Relaxed surfaces of HgN30Y26La4 (I4/mmm)

Miller indices refer to the conventional cell with roughly a = 3.5 Å, c = 156.1 Å. A slab's termination, or an adsorbate's site, needn't be the most stable one. Unless it was free, the lattice is the bulk crystal's, which may come from another functional.

A (114) slab (5 Hg, 20 La, 150 N and 130 Y atoms), relaxed in r2SCAN with the first 147 atoms held:
305
Lattice="4.9275 0 0 2.4638 78.1652 0 0 0 30.0245" pbc="T T F"
N 2.464 69.494 12.045
Y 4.928 69.542 12.048
N 2.464 31.908 12.139
Y 4.928 31.908 12.139
N 4.928 71.944 12.2
Y 2.464 71.973 12.201
Y 2.464 34.335 12.293
N 4.928 34.35 12.294
N 2.464 74.265 12.346
N 2.464 36.714 12.443
La 4.928 74.626 12.369
La 4.928 36.929 12.457
Hg 2.464 77.544 12.553
La 2.464 2.297 12.738
La 2.464 39.994 12.65
N 4.928 40.209 12.664
N 4.928 2.658 12.761
N 2.464 42.572 12.813
Y 4.928 42.587 12.814
N 2.464 4.979 12.907
Y 4.928 4.95 12.905
Y 2.464 45.014 12.967
N 4.928 45.015 12.967
Y 2.464 7.381 13.059
N 4.928 7.429 13.062
N 2.464 47.445 13.121
Y 4.928 47.449 13.121
Y 4.928 9.822 13.213
N 2.464 9.854 13.215
Y 2.464 49.884 13.275
N 4.928 49.88 13.275
Y 2.464 12.261 13.367
N 4.928 12.289 13.369
N 2.464 52.314 13.428
Y 4.928 52.32 13.429
N 2.464 14.721 13.522
Y 4.928 14.699 13.521
N 4.928 54.747 13.582
Y 2.464 54.757 13.583
Y 2.464 17.137 13.675
N 4.928 17.154 13.676
N 2.464 57.18 13.736
Y 4.928 57.194 13.737
N 2.464 19.587 13.83
Y 4.928 19.574 13.829
Y 2.464 59.631 13.891
N 4.928 59.613 13.889
Y 2.464 22.011 13.983
N 4.928 22.02 13.984
N 2.464 62.046 14.043
Y 4.928 62.068 14.045
Y 4.928 24.447 14.137
N 2.464 24.454 14.137
Y 2.464 64.507 14.199
N 4.928 64.479 14.197
Y 2.464 26.883 14.291
N 4.928 26.887 14.291
N 2.464 29.322 14.445
Y 4.928 29.318 14.445
N 2.464 66.913 14.351
Y 4.928 66.945 14.353
N 4.928 69.338 14.504
Y 2.464 69.386 14.507
Y 2.464 31.753 14.598
N 4.928 31.752 14.598
N 2.464 71.789 14.659
Y 4.928 71.817 14.66
N 2.464 34.195 14.753
Y 4.928 34.18 14.752
N 4.928 74.109 14.805
La 2.464 74.471 14.828
N 4.928 36.558 14.902
La 2.464 36.774 14.915
Hg 4.928 77.389 15.012
La 4.928 39.838 15.109
N 2.464 40.054 15.123
La 4.928 2.141 15.197
N 2.464 2.503 15.219
Y 2.464 42.432 15.273
N 4.928 42.417 15.272
Y 2.464 4.795 15.364
N 4.928 4.823 15.366
N 2.464 44.86 15.426
Y 4.928 44.859 15.426
Y 4.928 7.226 15.518
N 2.464 7.274 15.521
Y 2.464 47.294 15.58
N 4.928 47.29 15.58
Y 2.464 9.667 15.672
N 4.928 9.699 15.674
N 2.464 49.725 15.734
Y 4.928 49.729 15.734
N 2.464 12.133 15.828
Y 4.928 12.106 15.826
Y 2.464 52.165 15.888
N 4.928 52.158 15.887
Y 2.464 14.544 15.98
N 4.928 14.566 15.981
N 2.464 54.592 16.041
Y 4.928 54.601 16.042
N 2.464 16.999 16.135
Y 4.928 16.981 16.134
Y 2.464 57.038 16.195
N 4.928 57.025 16.195
Y 2.464 19.418 16.288
N 4.928 19.432 16.289
N 2.464 59.458 16.348
Y 4.928 59.475 16.349
N 2.464 21.865 16.442
Y 4.928 21.855 16.442
Y 2.464 61.913 16.503
N 4.928 61.891 16.502
Y 2.464 24.292 16.596
N 4.928 24.298 16.596
N 2.464 26.732 16.75
Y 4.928 26.728 16.75
N 2.464 64.323 16.656
Y 4.928 64.351 16.657
Y 2.464 66.79 16.811
N 4.928 66.758 16.809
Y 2.464 29.163 16.903
N 4.928 29.167 16.904
N 2.464 69.183 16.963
Y 4.928 69.231 16.966
N 2.464 31.597 17.057
Y 4.928 31.598 17.057
N 4.928 71.633 17.117
Y 2.464 71.662 17.119
Y 2.464 34.025 17.21
N 4.928 34.04 17.211
N 2.464 73.954 17.264
La 4.928 74.315 17.287
N 2.464 36.403 17.361
La 4.928 36.618 17.374
Hg 2.464 77.233 17.471
La 2.464 39.683 17.568
N 4.928 39.898 17.581
La 2.464 1.986 17.655
N 4.928 2.347 17.678
N 2.464 42.262 17.731
Y 4.928 42.277 17.732
Y 4.928 4.639 17.823
N 2.464 4.668 17.825
Y 2.464 44.704 17.885
N 4.928 44.704 17.885
Y 2.464 7.071 17.977
N 4.928 7.118 17.98
La 2.464 3.098 7.573
N 4.928 3.178 7.856
N 2.464 5.412 8.055
Y 4.928 5.456 8.108
Y 2.464 7.815 8.258
N 4.928 7.832 8.299
N 2.464 10.212 8.449
Y 4.928 10.203 8.41
Y 2.464 12.614 8.559
N 4.928 12.63 8.601
Y 4.928 15.034 8.709
N 2.464 15.048 8.751
Y 2.464 17.459 8.86
N 4.928 17.472 8.903
Y 4.928 19.888 9.013
N 2.464 19.899 9.055
Y 2.464 22.317 9.167
N 4.928 22.326 9.209
Y 4.928 24.746 9.321
N 2.464 24.755 9.363
Y 2.464 27.172 9.475
N 4.928 27.181 9.516
Y 4.928 29.593 9.628
N 2.464 29.611 9.667
Y 2.464 32.005 9.769
N 4.928 32.017 9.813
La 2.464 36.874 9.787
Y 4.928 34.418 9.935
N 2.464 34.461 9.915
N 4.928 36.755 10.006
La 4.928 40.377 10.012
La 4.928 2.49 10.105
N 2.464 2.822 10.083
N 2.464 40.478 10.241
N 4.928 5.187 10.42
N 4.928 42.764 10.439
Hg 4.928 77.783 10.43
Y 2.464 5.122 10.462
Y 2.464 42.798 10.465
N 2.464 7.605 10.598
Y 4.928 7.586 10.643
N 2.464 45.201 10.641
Y 4.928 45.205 10.597
Y 2.464 10.018 10.792
N 4.928 10.035 10.767
Y 2.464 47.616 10.754
N 4.928 47.605 10.791
Y 4.928 12.446 10.94
N 2.464 12.458 10.914
N 2.464 50.035 10.947
Y 4.928 50.043 10.907
Y 2.464 14.875 11.089
N 4.928 14.886 11.066
Y 2.464 52.473 11.061
N 4.928 52.462 11.099
N 2.464 17.314 11.217
Y 4.928 17.304 11.24
Y 4.928 54.907 11.214
N 2.464 54.893 11.253
Y 2.464 19.735 11.393
N 4.928 19.744 11.37
Y 2.464 57.341 11.368
N 4.928 57.325 11.406
N 2.464 22.175 11.523
Y 4.928 22.166 11.546
Y 4.928 59.777 11.522
N 2.464 59.758 11.56
Y 2.464 24.598 11.7
N 4.928 24.605 11.677
Y 2.464 62.213 11.675
N 4.928 62.19 11.713
N 2.464 27.037 11.831
Y 4.928 64.65 11.829
Y 4.928 27.03 11.855
N 2.464 64.622 11.865
Y 2.464 29.464 12.011
N 4.928 29.467 11.981
Y 2.464 67.089 11.968
N 4.928 67.056 12.009
N 2.464 9.556 18.015
N 2.464 47.145 18.043
Y 4.928 47.148 18.014
Y 4.928 9.523 18.056
Y 2.464 11.962 18.196
N 4.928 11.99 18.16
Y 2.464 49.582 18.17
N 4.928 49.575 18.194
N 2.464 14.422 18.311
Y 4.928 14.399 18.349
N 2.464 52.007 18.347
Y 4.928 52.014 18.325
Y 2.464 16.835 18.503
N 4.928 16.854 18.465
Y 2.464 54.446 18.479
N 4.928 54.437 18.501
N 2.464 19.287 18.618
Y 4.928 56.877 18.632
Y 4.928 19.271 18.656
N 2.464 56.868 18.655
Y 2.464 21.705 18.81
N 4.928 21.719 18.772
Y 2.464 59.308 18.784
N 4.928 59.298 18.808
N 2.464 24.15 18.925
Y 4.928 61.737 18.935
Y 4.928 24.139 18.964
N 2.464 61.726 18.958
Y 2.464 26.569 19.117
N 4.928 26.577 19.078
Y 2.464 64.166 19.085
N 4.928 64.154 19.111
N 2.464 29.007 19.233
Y 4.928 66.594 19.232
Y 4.928 28.996 19.27
N 2.464 66.577 19.258
Y 2.464 31.407 19.427
N 4.928 31.411 19.383
Y 2.464 69.026 19.382
N 4.928 69.007 19.426
N 2.464 33.848 19.585
Y 4.928 33.814 19.56
N 2.464 71.425 19.604
Y 4.928 71.49 19.562
Hg 4.928 76.994 19.594
N 4.928 36.134 19.784
N 4.928 73.79 19.942
La 2.464 74.122 19.919
La 2.464 36.235 20.013
N 2.464 39.857 20.018
Y 2.464 42.194 20.09
N 4.928 42.151 20.109
La 4.928 39.738 20.237
N 2.464 44.595 20.211
Y 4.928 44.607 20.256
Y 2.464 47.019 20.397
N 4.928 47.001 20.357
N 2.464 49.431 20.509
Y 4.928 49.44 20.549
Y 2.464 51.866 20.704
N 4.928 51.857 20.662
N 2.464 54.286 20.816
Y 4.928 54.295 20.858
Y 2.464 56.724 21.012
N 4.928 56.713 20.969
N 2.464 59.14 21.122
Y 4.928 59.153 21.164
Y 2.464 61.578 21.316
N 4.928 61.564 21.274
N 2.464 63.982 21.423
Y 4.928 63.998 21.466
Y 2.464 66.409 21.614
N 4.928 66.4 21.576
N 2.464 68.78 21.725
Y 4.928 68.797 21.767
Y 2.464 71.156 21.916
N 4.928 71.201 21.969
N 2.464 73.434 22.169
La 4.928 73.514 22.452

A (116) slab (5 Hg, 20 La, 150 N and 130 Y atoms), relaxed in r2SCAN with the first 200 atoms held:
305
Lattice="4.9275 0 0 0 78.3591 0 0 0 32.2578" pbc="T T F"
Y 2.464 21.646 12.136
N 0 21.656 12.137
Y 0 47.099 12.073
N 2.464 47.096 12.072
N 0 49.524 12.303
Y 2.464 49.528 12.303
Y 0 24.077 12.366
N 2.464 24.083 12.367
Hg 2.464 77.197 12.45
Y 0 51.958 12.533
N 2.464 51.952 12.533
N 0 26.511 12.597
Y 2.464 26.507 12.597
La 0 1.749 12.726
N 2.464 2.109 12.76
Y 0 28.936 12.827
N 2.464 28.939 12.827
N 0 54.379 12.763
Y 2.464 54.389 12.764
N 0 4.424 12.979
Y 2.464 4.396 12.976
Y 0 56.82 12.994
N 2.464 56.806 12.993
N 0 31.364 13.057
Y 2.464 31.364 13.057
Y 0 6.821 13.206
N 2.464 6.868 13.211
N 0 59.233 13.223
Y 2.464 59.251 13.224
Y 0 33.785 13.286
N 2.464 33.8 13.288
N 0 9.287 13.44
Y 2.464 9.255 13.437
N 0 36.158 13.511
La 2.464 36.373 13.531
Y 0 61.682 13.455
N 2.464 61.66 13.452
Y 0 11.688 13.667
N 2.464 11.716 13.67
N 0 64.087 13.682
Y 2.464 64.114 13.685
La 0 39.43 13.821
N 2.464 39.645 13.841
N 0 14.142 13.9
Y 2.464 14.12 13.898
Y 0 66.547 13.915
N 2.464 66.515 13.912
Y 0 16.552 14.128
N 2.464 16.569 14.13
N 0 42.002 14.065
Y 2.464 42.017 14.066
N 0 68.934 14.142
Y 2.464 68.982 14.146
Y 0 44.438 14.295
N 2.464 44.439 14.296
N 0 18.996 14.36
Y 2.464 18.983 14.358
Y 0 71.407 14.376
N 2.464 71.379 14.373
N 0 46.863 14.525
Y 2.464 46.867 14.526
Y 0 21.414 14.589
N 2.464 21.424 14.59
N 0 73.693 14.593
La 2.464 74.054 14.627
Y 2.464 23.844 14.819
N 0 23.851 14.82
Y 0 49.296 14.756
N 2.464 49.292 14.755
Hg 0 76.965 14.903
Y 0 26.274 15.049
N 2.464 26.278 15.05
N 0 51.719 14.985
Y 2.464 51.726 14.986
La 2.464 1.516 15.178
N 0 1.877 15.212
N 2.464 54.147 15.215
Y 0 54.157 15.216
N 0 28.707 15.28
Y 2.464 28.704 15.279
Y 0 4.163 15.429
N 2.464 4.192 15.432
N 0 56.574 15.445
Y 2.464 56.587 15.447
Y 0 31.132 15.51
N 2.464 31.132 15.509
N 0 6.636 15.663
Y 2.464 6.588 15.659
N 0 33.568 15.74
Y 2.464 33.553 15.739
Y 0 59.018 15.677
N 2.464 59.001 15.675
Y 0 9.023 15.89
N 2.464 9.055 15.893
N 0 61.428 15.905
Y 2.464 61.45 15.907
N 2.464 35.926 15.964
La 0 36.14 15.984
N 0 11.484 16.123
Y 2.464 11.456 16.12
Y 0 63.882 16.138
N 2.464 63.854 16.135
La 2.464 39.198 16.274
N 0 39.412 16.294
Y 0 13.888 16.35
N 2.464 13.91 16.353
N 0 66.283 16.365
Y 2.464 66.315 16.368
Y 0 41.785 16.519
N 2.464 41.77 16.517
N 0 16.337 16.583
Y 2.464 16.319 16.581
Y 0 68.75 16.599
N 2.464 68.702 16.594
N 0 44.206 16.748
Y 2.464 44.206 16.748
Y 0 18.751 16.811
N 2.464 18.764 16.812
N 0 71.146 16.826
Y 2.464 71.175 16.829
N 0 21.191 17.042
Y 2.464 21.181 17.042
Y 0 46.634 16.978
N 2.464 46.631 16.978
N 2.464 73.461 17.045
La 0 73.822 17.08
N 0 49.059 17.208
Y 2.464 49.064 17.209
Y 0 23.612 17.272
N 2.464 23.619 17.272
Y 0 51.494 17.439
N 2.464 51.487 17.438
Hg 2.464 76.732 17.355
N 0 26.046 17.502
Y 2.464 26.042 17.502
La 0 1.284 17.631
N 2.464 1.644 17.665
Y 0 28.471 17.732
N 2.464 28.475 17.733
N 0 53.914 17.668
Y 2.464 53.924 17.669
Y 2.464 3.931 17.882
N 0 3.959 17.885
N 2.464 56.341 17.898
Y 0 56.355 17.899
N 0 30.899 17.962
Y 2.464 30.9 17.962
Y 0 6.356 18.112
N 2.464 6.404 18.116
N 0 58.768 18.128
Y 2.464 58.786 18.13
Y 0 33.321 18.192
N 2.464 33.336 18.193
N 0 8.823 18.345
Y 2.464 8.791 18.342
N 0 35.693 18.417
La 2.464 35.908 18.437
Y 0 61.218 18.36
N 2.464 61.196 18.358
Y 0 11.223 18.573
N 2.464 11.251 18.575
N 0 63.622 18.588
Y 2.464 63.65 18.591
La 0 38.965 18.727
N 2.464 39.18 18.747
N 0 13.678 18.805
Y 2.464 13.656 18.803
Y 0 66.083 18.821
N 2.464 66.05 18.818
Y 0 16.087 19.034
N 2.464 16.105 19.035
N 0 41.538 18.97
Y 2.464 41.553 18.972
N 0 68.469 19.047
Y 2.464 68.517 19.052
Y 0 43.973 19.201
N 2.464 43.974 19.201
N 0 18.532 19.265
Y 2.464 18.518 19.264
Y 0 70.942 19.281
N 2.464 70.914 19.279
N 0 46.398 19.431
Y 2.464 46.402 19.431
Y 0 20.949 19.494
N 2.464 20.959 19.495
N 0 73.229 19.498
La 2.464 73.589 19.532
N 0 23.386 19.725
Y 2.464 23.379 19.725
Y 0 48.831 19.661
N 2.464 48.827 19.661
Hg 0 76.5 19.808
N 0 51.255 19.891
Y 2.464 51.261 19.892
Y 0 25.809 19.955
N 2.464 25.814 19.955
Y 0 53.692 20.122
N 2.464 53.682 20.121
N 0 28.242 20.185
Y 2.464 28.239 20.185
La 0 2.718 7.592
N 2.464 2.786 7.873
N 0 5.015 8.143
Y 2.464 5.055 8.199
Y 0 7.408 8.423
N 2.464 7.426 8.465
Y 2.464 9.789 8.649
N 0 9.799 8.688
Y 0 12.192 8.873
N 2.464 12.21 8.916
N 0 14.621 9.142
Y 2.464 14.605 9.098
Y 0 17.023 9.326
N 2.464 17.039 9.369
Y 2.464 19.442 9.549
N 0 19.46 9.594
Y 0 21.867 9.774
N 2.464 21.883 9.817
N 0 24.307 10.045
Y 2.464 24.296 10.003
La 2.464 2.022 10.089
N 0 2.374 10.087
Y 0 26.72 10.233
N 2.464 26.726 10.274
Y 0 4.644 10.54
N 2.464 4.716 10.503
N 0 29.15 10.501
Y 2.464 29.142 10.463
Hg 0 77.406 10.491
Y 0 31.548 10.686
N 2.464 31.546 10.73
N 0 7.129 10.758
Y 2.464 7.102 10.798
Y 2.464 33.947 10.933
N 0 33.984 10.913
La 0 36.408 10.864
Y 0 9.528 11.023
N 2.464 9.549 11.003
N 2.464 36.275 11.077
Y 2.464 11.949 11.247
N 0 11.964 11.225
La 2.464 39.892 11.194
N 0 39.981 11.429
Y 0 14.372 11.472
N 2.464 14.386 11.453
N 0 16.807 11.679
Y 2.464 16.796 11.699
Y 0 42.296 11.723
N 2.464 42.262 11.695
Y 0 19.222 11.927
N 2.464 19.231 11.903
Y 2.464 44.698 11.917
N 0 44.69 11.966
Y 0 30.64 20.34
N 2.464 30.648 20.292
Y 2.464 56.116 20.331
N 0 56.108 20.355
Y 2.464 33.041 20.534
N 0 33.076 20.563
Y 0 58.542 20.558
N 2.464 58.531 20.579
N 2.464 35.357 20.829
N 0 60.953 20.805
Y 2.464 60.965 20.785
Y 0 63.388 21.011
N 2.464 63.375 21.032
La 0 35.446 21.064
N 0 39.063 21.181
Y 2.464 65.809 21.234
Y 0 41.391 21.325
N 2.464 41.354 21.345
N 0 65.791 21.255
La 2.464 38.93 21.393
N 0 43.792 21.528
Y 0 68.235 21.46
N 2.464 68.212 21.5
Y 2.464 43.789 21.572
Y 2.464 70.694 21.719
Y 0 46.196 21.795
N 2.464 46.189 21.757
N 0 70.63 21.758
N 0 48.612 21.984
Y 2.464 48.617 22.025
N 2.464 51.032 22.213
N 2.464 72.978 22.157
La 0 73.289 22.159
Y 0 51.041 22.255
N 0 53.456 22.441
Y 2.464 53.47 22.484
Y 0 55.896 22.709
N 2.464 55.879 22.664
N 0 58.3 22.889
Y 2.464 58.315 22.932
N 2.464 60.718 23.116
Y 0 60.732 23.159
N 0 63.129 23.341
Y 2.464 63.145 23.385
Y 0 65.548 23.608
N 2.464 65.54 23.569
N 0 67.912 23.793
Y 2.464 67.928 23.835
Y 0 70.279 24.063
N 2.464 70.322 24.114
N 0 72.547 24.387
La 2.464 72.616 24.664

A (118) slab (5 Hg, 20 La, 150 N and 130 Y atoms), relaxed in r2SCAN with the first 110 atoms held:
305
Lattice="4.9275 0 0 2.4638 78.6297 0 0 0 27.7698" pbc="T T F"
Y 2.464 50.362 11.699
N 4.928 50.357 11.698
N 2.464 70.009 11.698
Y 4.928 70.057 11.704
N 2.464 12.525 11.886
Y 4.928 12.497 11.882
Y 2.464 32.183 11.886
N 4.928 32.182 11.886
N 2.464 52.776 12.004
Y 4.928 52.783 12.005
N 4.928 72.445 12.005
Y 2.464 72.474 12.009
Y 2.464 14.921 12.188
N 4.928 14.943 12.191
N 2.464 34.61 12.192
Y 4.928 34.595 12.19
Y 2.464 55.205 12.311
N 4.928 55.196 12.31
N 2.464 74.752 12.297
La 4.928 75.112 12.342
Y 4.928 17.344 12.494
N 2.464 17.362 12.497
N 4.928 36.96 12.489
La 2.464 37.174 12.516
N 2.464 57.614 12.615
Y 4.928 57.628 12.617
Hg 2.464 78.012 12.709
Y 2.464 19.767 12.8
N 4.928 19.78 12.802
La 4.928 40.221 12.901
N 2.464 40.435 12.928
N 4.928 60.033 12.921
Y 2.464 60.05 12.923
La 2.464 2.283 13.075
N 4.928 2.642 13.12
N 2.464 22.199 13.108
Y 4.928 22.189 13.107
Y 2.464 42.799 13.227
N 4.928 42.784 13.225
N 2.464 62.452 13.226
Y 4.928 62.474 13.229
N 2.464 4.949 13.412
Y 4.928 4.921 13.408
Y 2.464 24.611 13.412
N 4.928 24.618 13.413
N 2.464 45.212 13.532
Y 4.928 45.212 13.532
Y 2.464 64.897 13.535
N 4.928 64.87 13.532
Y 2.464 7.338 13.714
N 4.928 7.385 13.72
N 2.464 27.037 13.719
Y 4.928 27.033 13.718
Y 2.464 47.632 13.837
N 4.928 47.628 13.837
N 2.464 67.29 13.837
Y 4.928 67.322 13.841
N 2.464 9.796 14.024
Y 4.928 9.764 14.02
Y 2.464 29.454 14.024
N 4.928 29.457 14.025
N 2.464 50.049 14.143
Y 4.928 50.053 14.143
Y 2.464 69.748 14.148
N 4.928 69.701 14.142
Y 2.464 12.188 14.326
N 4.928 12.216 14.33
N 2.464 31.874 14.33
Y 4.928 31.874 14.33
Y 2.464 52.474 14.449
N 4.928 52.468 14.448
N 2.464 72.136 14.45
Y 4.928 72.165 14.453
N 2.464 14.634 14.635
Y 4.928 14.612 14.633
Y 2.464 34.287 14.635
N 4.928 34.302 14.637
N 4.928 74.443 14.741
N 2.464 54.887 14.754
Y 4.928 54.896 14.755
La 2.464 74.803 14.787
Y 2.464 17.035 14.939
N 4.928 17.053 14.941
N 2.464 36.651 14.934
La 4.928 36.865 14.961
Y 2.464 57.319 15.061
N 4.928 57.306 15.059
N 2.464 19.471 15.247
Y 4.928 19.458 15.245
Hg 4.928 77.703 15.153
La 2.464 39.912 15.345
N 4.928 40.126 15.372
N 2.464 59.724 15.365
Y 4.928 59.742 15.367
La 4.928 1.974 15.519
N 2.464 2.334 15.565
Y 2.464 21.88 15.551
N 4.928 21.89 15.552
N 2.464 42.475 15.669
Y 4.928 42.49 15.671
N 4.928 62.143 15.671
Y 2.464 62.165 15.673
Y 2.464 4.612 15.853
N 4.928 4.641 15.856
N 2.464 24.309 15.858
Y 4.928 24.303 15.857
Y 2.464 44.903 15.976
N 4.928 44.903 15.976
N 2.464 64.561 15.976
Y 4.928 64.589 15.98
La 4.928 41.294 7.711
La 2.464 3.349 8.001
Y 2.464 20.682 7.957
N 4.928 20.694 8.022
N 2.464 41.328 8.008
Y 2.464 60.942 8.079
N 4.928 60.95 8.144
N 4.928 3.43 8.265
Y 4.928 22.91 8.349
Hg 2.464 78.616 8.277
N 2.464 22.872 8.373
N 4.928 43.533 8.41
Y 2.464 43.574 8.47
N 2.464 63.124 8.494
Y 4.928 63.172 8.471
N 2.464 5.662 8.595
Y 4.928 5.692 8.649
Y 2.464 25.279 8.648
N 4.928 25.307 8.686
N 2.464 45.925 8.801
Y 4.928 45.914 8.763
Y 2.464 65.541 8.77
N 4.928 65.55 8.804
Y 2.464 8.04 8.94
Y 4.928 27.656 8.942
N 4.928 8.055 8.983
N 2.464 27.664 8.984
Y 2.464 48.276 9.054
N 4.928 48.279 9.096
N 2.464 67.911 9.098
Y 4.928 67.912 9.061
Y 4.928 10.41 9.234
Y 2.464 30.045 9.236
N 2.464 10.425 9.278
N 4.928 30.075 9.278
Y 4.928 50.669 9.347
Y 2.464 70.292 9.345
N 2.464 50.678 9.39
N 4.928 70.286 9.386
Y 2.464 12.801 9.527
Y 4.928 32.432 9.524
N 4.928 12.813 9.572
N 2.464 32.46 9.571
Y 2.464 53.068 9.648
N 2.464 72.722 9.636
N 4.928 53.064 9.691
Y 4.928 72.675 9.669
La 2.464 75.127 9.702
Y 4.928 15.207 9.836
Y 2.464 34.826 9.848
N 4.928 34.877 9.824
La 4.928 37.266 9.818
N 2.464 15.217 9.877
N 4.928 74.934 9.92
N 2.464 55.473 9.996
Y 4.928 55.476 9.956
Y 2.464 17.552 10.144
N 2.464 37.192 10.066
N 4.928 17.558 10.189
N 2.464 20.036 10.184
Y 4.928 19.988 10.201
La 2.464 40.417 10.183
N 4.928 40.739 10.164
Y 2.464 57.824 10.264
N 4.928 57.814 10.311
N 2.464 60.288 10.308
Y 4.928 60.261 10.326
N 2.464 2.994 10.443
La 4.928 2.63 10.506
Hg 4.928 78.177 10.609
Y 2.464 22.51 10.714
N 4.928 22.545 10.69
Y 4.928 43.071 10.77
N 2.464 43.166 10.756
Y 2.464 62.786 10.836
N 4.928 62.798 10.811
N 4.928 5.306 10.947
Y 2.464 5.237 10.981
N 2.464 24.934 10.971
Y 4.928 24.931 11.011
Y 2.464 45.534 11.128
N 4.928 45.547 11.087
N 2.464 65.188 11.092
Y 4.928 65.205 11.135
N 2.464 7.711 11.272
Y 4.928 7.678 11.309
Y 2.464 27.352 11.311
N 4.928 27.363 11.289
N 2.464 47.968 11.407
Y 4.928 47.955 11.424
Y 2.464 67.629 11.435
N 4.928 67.613 11.405
Y 2.464 10.093 11.607
N 4.928 10.115 11.582
N 2.464 29.768 11.574
Y 4.928 29.762 11.61
Y 4.928 7.047 16.12
Y 2.464 26.716 16.137
N 2.464 7.07 16.169
N 4.928 26.714 16.158
N 2.464 47.318 16.286
Y 4.928 47.324 16.25
Y 2.464 66.992 16.253
N 4.928 66.967 16.277
Y 2.464 9.462 16.425
N 4.928 9.473 16.446
N 2.464 29.114 16.446
Y 4.928 29.128 16.434
Y 2.464 49.734 16.549
Y 4.928 69.407 16.546
N 4.928 49.722 16.573
N 2.464 69.373 16.589
Y 4.928 11.883 16.726
Y 2.464 31.549 16.733
N 2.464 11.896 16.768
N 4.928 31.534 16.772
N 2.464 52.152 16.891
Y 4.928 52.155 16.85
N 4.928 71.777 16.914
Y 2.464 71.851 16.881
Y 2.464 14.302 17.026
N 4.928 14.286 17.05
N 2.464 33.917 17.105
Y 4.928 34.013 17.092
Y 2.464 54.575 17.148
N 4.928 54.54 17.171
Hg 2.464 77.517 17.153
N 2.464 74.1 17.432
La 4.928 74.469 17.387
Y 4.928 16.826 17.536
N 2.464 16.795 17.554
Y 2.464 19.262 17.597
N 4.928 19.27 17.551
N 4.928 36.343 17.698
La 2.464 36.667 17.68
N 2.464 57.048 17.677
Y 4.928 57.098 17.661
Y 2.464 59.534 17.717
N 4.928 59.525 17.672
N 2.464 39.892 17.795
N 4.928 2.153 17.939
N 2.464 21.611 17.864
Y 4.928 21.61 17.906
La 4.928 39.82 18.044
N 4.928 42.208 18.037
Y 2.464 42.26 18.014
N 2.464 61.866 17.984
Y 4.928 61.879 18.025
La 2.464 1.971 18.147
N 2.464 4.36 18.219
Y 4.928 4.421 18.182
Y 2.464 24.019 18.213
N 4.928 24.019 18.17
N 2.464 44.625 18.29
Y 4.928 44.654 18.338
Y 2.464 64.284 18.334
N 4.928 64.267 18.289
Y 2.464 6.798 18.504
N 4.928 6.804 18.461
N 2.464 26.405 18.461
Y 4.928 26.414 18.506
Y 2.464 47.041 18.624
N 4.928 47.01 18.583
N 2.464 66.654 18.582
Y 4.928 66.673 18.626
N 2.464 9.176 18.757
Y 4.928 9.17 18.794
Y 2.464 28.801 18.797
N 4.928 28.802 18.758
N 2.464 49.421 18.877
Y 4.928 49.429 18.919
Y 2.464 69.04 18.917
N 4.928 69.019 18.875
Y 2.464 11.543 19.091
N 4.928 11.534 19.055
N 2.464 31.156 19.058
Y 4.928 31.166 19.096
Y 2.464 51.806 19.213
N 4.928 51.778 19.175
Y 4.928 71.382 19.208
N 2.464 71.411 19.263
Y 4.928 13.913 19.39
N 2.464 13.96 19.367
Y 2.464 33.507 19.39
N 4.928 33.548 19.451
N 2.464 54.213 19.489
Y 4.928 54.175 19.513
N 4.928 73.641 19.603
N 4.928 16.134 19.718
Y 2.464 16.143 19.783
N 4.928 56.39 19.84
N 2.464 35.753 19.854
Y 2.464 56.403 19.905
La 2.464 73.705 19.873
La 4.928 35.787 20.151
